Relaxed point defects in Cu2HgSnSe4 (I-42m)

Each is one defect in a periodic cell, named by the atoms that it adds and removes. Nearby atoms may have rearranged, and its site needn't be the most stable one. Unless it was free, the lattice is the bulk crystal's, which may come from another functional.

One interstitial Zn atom (Cu12Hg6Se24Sn6Zn, charge +2), relaxed in r2SCAN:
49
Lattice="2.9321 -8.7962 -5.7412 2.9321 8.7962 -5.7412 8.7962 -2.9321 5.7412" pbc="T T T"
Cu 5.925 -2.869 -8.54
Se 7.314 -4.429 -7.37
Se 4.421 -1.424 -7.35
Se 10.288 -1.391 -7.412
Se 7.258 1.395 -7.382
Se 4.449 4.454 -7.417
Hg 2.963 -8.696 -5.768
Sn 5.841 -5.828 -5.779
Hg 8.772 -2.839 -5.766
Sn 5.893 -0.04 -5.726
Hg 8.766 2.835 -5.735
Hg 3.312 2.898 -5.696
Sn 5.841 5.842 -5.717
Se 7.238 -7.229 -4.09
Se 4.438 -4.452 -4.119
Se 10.233 -4.342 -4.057
Se 7.309 -1.408 -4.052
Se 13.154 -1.396 -4.12
Se 10.294 1.385 -4.094
Se 7.317 4.428 -4.128
Se 4.416 7.311 -4.149
Se 4.491 1.326 -4.012
Cu 5.831 -8.79 -2.904
Cu 2.939 -5.869 -2.869
Cu 8.813 -5.881 -2.856
Cu 5.894 -2.975 -2.915
Cu 11.804 -2.945 -2.93
Cu 11.707 2.907 -2.9
Cu 5.835 2.982 -2.936
Cu 2.9 -0.054 -2.814
Cu 8.809 -0.004 -2.76
Cu 8.727 5.838 -2.805
Se 10.229 -7.416 -1.678
Se 7.322 -4.442 -1.662
Se 4.339 -1.611 -1.68
Se 1.516 1.548 -1.702
Se 10.292 4.434 -1.696
Se 10.219 -1.533 -1.456
Se 7.407 1.558 -1.482
Hg 11.739 -5.944 -0.052
Sn 8.786 -8.802 -0.018
Sn 8.785 -3.182 0.009
Hg 5.499 0.019 -0.035
Zn 8.814 0.024 0.012
Sn 8.801 3.23 0.008
Se 7.372 -1.526 1.476
Se 10.224 1.588 1.495
Se 10.265 -4.44 1.652
Cu 8.808 0.011 2.728

One interstitial Zn atom (Cu12Hg6Se24Sn6Zn), loosely relaxed in r2SCAN:
49
Lattice="2.9321 -8.7962 -5.7412 2.9321 8.7962 -5.7412 8.7962 -2.9321 5.7412" pbc="T T T"
Cu 8.717 -0.013 -8.659
Cu 5.937 -2.888 -8.556
Cu 5.863 2.871 -8.644
Se 4.436 -1.401 -7.408
Se 10.244 -1.406 -7.414
Se 7.262 1.389 -7.357
Se 4.445 4.406 -7.446
Se 7.325 -4.426 -7.34
Hg 2.997 -3 -5.855
Sn 5.867 -5.863 -5.767
Sn 11.703 -0.045 -5.752
Sn 5.806 5.84 -5.752
Hg 8.875 -2.938 -5.698
Sn 5.9 -0.07 -5.72
Hg 8.746 2.859 -5.68
Hg 3.284 2.996 -5.563
Se 4.375 7.303 -4.185
Se 7.236 -7.305 -4.102
Se 4.429 -4.486 -4.138
Se 13.156 -1.466 -4.144
Se 7.302 -1.441 -4.06
Se 10.272 1.345 -4.091
Se 7.267 4.471 -4.128
Se 4.53 1.317 -4.017
Se 10.045 -4.269 -3.805
Cu 5.885 -3.004 -2.917
Cu 11.722 -2.89 -2.892
Cu 2.92 -0.078 -2.854
Cu 5.839 2.994 -2.918
Cu 8.733 -5.97 -2.78
Cu 8.732 0.018 -2.757
Se 10.349 4.513 -2.051
Se 10.231 -7.46 -1.666
Se 4.344 -1.622 -1.671
Se 7.274 -4.454 -1.595
Se 1.558 1.46 -1.628
Se 7.462 1.656 -1.456
Se 10.192 -1.449 -1.408
Hg 5.609 0.143 -0.206
Sn 8.788 -3.135 0.005
Zn 8.833 0.198 0.036
Sn 8.98 3.482 0.156
Se 7.395 -1.445 1.419
Se 10.326 -4.457 1.561
Se 10.297 1.42 1.649
Cu 8.822 -5.949 2.748
Cu 5.782 -2.838 2.819
Cu 8.835 -0.083 2.859
Hg 8.683 -2.984 5.578

One interstitial Zn atom (Cu12Hg6Se24Sn6Zn, charge +1, atomic moments summing to 0.7 μB), relaxed in r2SCAN:
49
Lattice="2.9321 -8.7962 -5.7412 2.9321 8.7962 -5.7412 8.7962 -2.9321 5.7412" pbc="T T T"
Cu 8.742 0 -8.654
Cu 5.871 2.906 -8.622
Cu 5.939 -2.883 -8.54
Se 7.334 -4.43 -7.357
Se 4.433 -1.42 -7.377
Se 10.272 -1.392 -7.416
Se 7.26 1.392 -7.372
Se 4.45 4.429 -7.425
Sn 5.859 -5.835 -5.777
Sn 11.717 -0.017 -5.758
Hg 8.823 -2.869 -5.731
Sn 5.893 -0.051 -5.725
Hg 8.762 2.839 -5.714
Sn 5.829 5.834 -5.728
Hg 3.286 2.969 -5.608
Se 4.403 7.301 -4.161
Se 7.235 -7.261 -4.094
Se 4.43 -4.466 -4.133
Se 7.297 -1.429 -4.062
Se 13.159 -1.421 -4.13
Se 10.285 1.365 -4.09
Se 7.303 4.44 -4.123
Se 4.502 1.318 -4.014
Se 10.139 -4.292 -3.931
Cu 5.874 -2.983 -2.915
Cu 11.781 -2.925 -2.917
Cu 5.841 2.974 -2.933
Cu 8.776 -5.911 -2.819
Cu 2.899 -0.058 -2.825
Cu 8.783 -0.014 -2.77
Cu 8.727 5.885 -2.847
Se 10.342 4.483 -1.841
Se 10.23 -7.431 -1.678
Se 4.328 -1.616 -1.673
Se 1.533 1.531 -1.676
Se 7.293 -4.441 -1.634
Se 7.414 1.553 -1.484
Se 10.212 -1.503 -1.431
Hg 11.757 -5.932 -0.079
Hg 5.554 0.061 -0.098
Sn 8.785 -3.163 0.001
Zn 8.824 0.088 0.019
Sn 8.839 3.33 0.047
Se 7.382 -1.506 1.457
Se 10.287 -4.447 1.614
Se 10.258 1.526 1.554
Cu 8.794 -5.917 2.805
Cu 8.818 -0.014 2.756
Hg 8.785 -2.886 5.663
